Relaxed structures: P42/ncm AuBr(001) on Fm-3m YN(100)

5 cells of AuBr(001) on 8 of YN(100), with [2-10] along [001]; the film is strained by +4.5% and +4.5% in the plane and −4.8% along its normal. The learned potential PET-MAD placed the film on the substrate, for up to three pairs of terminations. DFT then relaxed up to 6 Å on each side of the interface, with the rest of the substrate held and the rest of the film rigid, and the same atoms of each slab alone.

The interface (30 Au, 30 Br, 80 N and 80 Y atoms), relaxed in r2SCAN+rVV10:
220
Lattice="6.9108 6.9108 0 -6.9108 6.9108 0 0 0 53.76" pbc="T T F"
Y -1.728 5.181 6.534
Y 1.728 5.181 6.534
Y -5.183 8.636 6.534
Y -1.728 8.636 6.534
Y 1.728 8.636 6.534
Y 5.183 8.636 6.534
Y -1.728 12.092 6.534
Y 1.728 12.092 6.534
N -0.005 3.452 6.571
N 3.451 3.452 6.571
N -3.46 6.907 6.571
N -0.005 6.907 6.571
N 3.451 6.907 6.571
N 6.906 6.907 6.571
N -0.005 10.363 6.571
N 3.451 10.363 6.571
N 1.723 1.727 8.898
Y -3.452 3.456 8.915
Y 0.003 3.456 8.915
N -1.733 5.182 8.898
N 1.723 5.182 8.898
N 5.178 5.182 8.898
Y -6.907 6.911 8.915
Y -3.452 6.911 8.915
Y 0.003 6.911 8.915
Y 3.459 6.911 8.915
N -1.733 8.638 8.898
N 1.723 8.638 8.898
N 5.178 8.638 8.898
Y -3.452 10.367 8.915
Y 0.003 10.367 8.915
N 1.723 12.093 8.898
N 0 0 11.368
Y -1.728 1.728 11.368
Y 1.728 1.728 11.368
N -3.455 3.455 11.368
N 0 3.455 11.368
N 3.455 3.455 11.368
Y -5.183 5.183 11.368
Y -1.728 5.183 11.368
Y 1.728 5.183 11.368
Y 5.183 5.183 11.368
N -3.455 6.911 11.368
N 0 6.911 11.368
N 3.455 6.911 11.368
Y -1.728 8.639 11.368
Y 1.728 8.639 11.368
N 0 10.366 11.368
Y 0 0 13.812
N -1.728 1.728 13.812
N 1.728 1.728 13.812
Y -3.455 3.455 13.812
Y 0 3.455 13.812
Y 3.455 3.455 13.812
N -5.183 5.183 13.812
N -1.728 5.183 13.812
N 1.728 5.183 13.812
N 5.183 5.183 13.812
Y -3.455 6.911 13.812
Y 0 6.911 13.812
Y 3.455 6.911 13.812
N -1.728 8.639 13.812
N 1.728 8.639 13.812
Y 0 10.366 13.812
N 0 0 16.255
Y -1.728 1.728 16.255
Y 1.728 1.728 16.255
N -3.455 3.455 16.255
N 0 3.455 16.255
N 3.455 3.455 16.255
Y -5.183 5.183 16.255
Y -1.728 5.183 16.255
Y 1.728 5.183 16.255
Y 5.183 5.183 16.255
N -3.455 6.911 16.255
N 0 6.911 16.255
N 3.455 6.911 16.255
Y -1.728 8.639 16.255
Y 1.728 8.639 16.255
N 0 10.366 16.255
Y 0 0 18.698
N -1.728 1.728 18.698
N 1.728 1.728 18.698
Y -3.455 3.455 18.698
Y 0 3.455 18.698
Y 3.455 3.455 18.698
N -5.183 5.183 18.698
N -1.728 5.183 18.698
N 1.728 5.183 18.698
N 5.183 5.183 18.698
Y -3.455 6.911 18.698
Y 0 6.911 18.698
Y 3.455 6.911 18.698
N -1.728 8.639 18.698
N 1.728 8.639 18.698
Y 0 10.366 18.698
N 0 0 21.142
Y -1.728 1.728 21.142
Y 1.728 1.728 21.142
N -3.455 3.455 21.142
N 0 3.455 21.142
N 3.455 3.455 21.142
Y -5.183 5.183 21.142
Y -1.728 5.183 21.142
Y 1.728 5.183 21.142
Y 5.183 5.183 21.142
N -3.455 6.911 21.142
N 0 6.911 21.142
N 3.455 6.911 21.142
Y -1.728 8.639 21.142
Y 1.728 8.639 21.142
N 0 10.366 21.142
Y 0 0 23.585
N -1.728 1.728 23.585
N 1.728 1.728 23.585
Y -3.455 3.455 23.585
Y 0 3.455 23.585
Y 3.455 3.455 23.585
N -5.183 5.183 23.585
N -1.728 5.183 23.585
N 1.728 5.183 23.585
N 5.183 5.183 23.585
Y -3.455 6.911 23.585
Y 0 6.911 23.585
Y 3.455 6.911 23.585
N -1.728 8.639 23.585
N 1.728 8.639 23.585
Y 0 10.366 23.585
N 0.001 0.001 26.044
Y -1.726 1.727 26.032
Y 1.727 1.727 26.033
Y -5.181 5.186 26.032
Y -1.729 5.185 26.033
Y 1.727 5.183 26.031
Y 5.184 5.184 26.032
N -3.456 6.912 26.045
Y -1.729 8.64 26.032
Y 1.729 8.64 26.03
N -3.455 3.458 26.052
N 0.001 3.455 26.051
N 3.455 3.457 26.05
N 0 6.91 26.053
N 3.455 6.914 26.051
N 0.001 10.366 26.052
N -1.733 1.735 28.363
N 1.731 1.732 28.368
Y -0.002 3.44 28.427
Y -3.449 3.471 28.428
Y 3.454 3.462 28.429
N -1.722 5.182 28.363
N 1.738 5.191 28.357
N 5.186 5.192 28.358
Y -3.462 6.928 28.43
Y -0.009 6.904 28.425
Y 3.464 6.915 28.424
N -1.729 8.634 28.361
N 1.721 8.637 28.355
Y 0.001 10.369 28.424
N 1.723 12.092 28.366
Y 0.007 13.807 28.43
Br 2.24 8.851 31.315
Br 0.927 4.861 31.35
Br -1.829 10.143 31.422
Br -0.588 0.882 31.462
Br -3.196 5.894 31.46
Au 0.899 1.323 33.384
Au -0.384 4.155 33.367
Au 2.242 5.396 33.407
Au -4.696 5.459 33.37
Au -1.881 6.785 33.365
Au 5.035 6.864 33.368
Au 0.988 8.282 33.429
Au -3.195 9.541 33.402
Au 3.528 9.53 33.38
Au -0.58 11.022 33.379
Br -1.873 3.389 35.184
Br -0.512 7.572 35.247
Br 3.679 6.096 35.273
Br -4.615 8.884 35.299
Br 0.812 11.737 35.282
Br -0.502 0.624 37.325
Br 0.88 4.77 37.325
Br -3.266 6.152 37.325
Br 2.263 8.916 37.325
Br -1.884 10.299 37.325
Au -1.187 2.015 39.225
Au 1.574 3.396 39.233
Au -2.572 4.778 39.233
Au 4.341 4.779 39.225
Au 0.195 6.161 39.225
Au -3.951 7.543 39.225
Au 2.957 7.543 39.233
Au -1.19 8.925 39.233
Au 1.577 10.308 39.225
Au 0.192 13.071 39.233
Br -1.881 3.392 41.132
Br 3.648 6.156 41.132
Br -0.498 7.539 41.132
Br -4.645 8.921 41.132
Br 0.884 11.685 41.132
Br -0.496 0.63 43.31
Br 0.886 4.777 43.31
Br -3.261 6.159 43.31
Br 2.268 8.923 43.31
Br -1.879 10.305 43.31
Au 0.889 1.312 45.214
Au -0.501 4.077 45.211
Au -4.647 5.459 45.211
Au 2.271 5.459 45.214
Au -1.875 6.841 45.214
Au 5.028 6.841 45.211
Au 0.882 8.223 45.211
Au -3.265 9.606 45.211
Au 3.653 9.605 45.214
Au -0.493 10.988 45.214
Br -1.874 3.381 47.128
Br 3.655 6.145 47.128
Br -0.492 7.527 47.128
Br -4.638 8.909 47.128
Br 0.89 11.674 47.128

The strained slab of P42/ncm AuBr(001) alone (30 Au and 30 Br atoms), relaxed in r2SCAN+rVV10:
60
Lattice="6.9108 6.9108 0 -6.9108 6.9108 0 0 0 28.8" pbc="T T F"
Br -0.494 0.625 6.504
Br 0.889 4.772 6.504
Br -3.257 6.155 6.504
Br 2.269 8.92 6.502
Br -1.877 10.3 6.501
Au 0.88 1.316 8.422
Au -0.491 4.084 8.419
Au -4.638 5.468 8.419
Au 2.262 5.463 8.422
Au -1.883 6.845 8.422
Au 5.036 6.849 8.42
Au 0.89 8.232 8.419
Au -3.255 9.614 8.419
Au 3.643 9.609 8.421
Au -0.504 10.99 8.421
Br -1.879 3.394 10.32
Br 3.649 6.161 10.323
Br -0.494 7.54 10.322
Br -4.642 8.924 10.321
Br 0.885 11.688 10.319
Br -0.497 0.626 12.496
Br 0.885 4.773 12.496
Br -3.261 6.155 12.496
Br 2.268 8.919 12.496
Br -1.879 10.302 12.496
Au -1.182 2.018 14.396
Au 1.579 3.399 14.404
Au -2.567 4.781 14.404
Au 4.346 4.782 14.396
Au 0.2 6.164 14.396
Au -3.946 7.546 14.396
Au 2.962 7.545 14.404
Au -1.185 8.928 14.404
Au 1.582 10.31 14.396
Au 0.197 13.074 14.404
Br -1.875 3.395 16.303
Br 3.653 6.159 16.303
Br -0.493 7.541 16.303
Br -4.64 8.924 16.303
Br 0.889 11.688 16.303
Br -0.491 0.633 18.482
Br 0.891 4.779 18.482
Br -3.256 6.162 18.482
Br 2.273 8.926 18.482
Br -1.874 10.308 18.482
Au 0.894 1.315 20.385
Au -0.496 4.08 20.383
Au -4.642 5.462 20.383
Au 2.276 5.462 20.385
Au -1.87 6.844 20.385
Au 5.033 6.844 20.383
Au 0.887 8.226 20.383
Au -3.26 9.608 20.383
Au 3.659 9.608 20.385
Au -0.488 10.991 20.385
Br -1.869 3.384 22.299
Br 3.66 6.148 22.299
Br -0.487 7.53 22.299
Br -4.633 8.912 22.299
Br 0.895 11.676 22.299
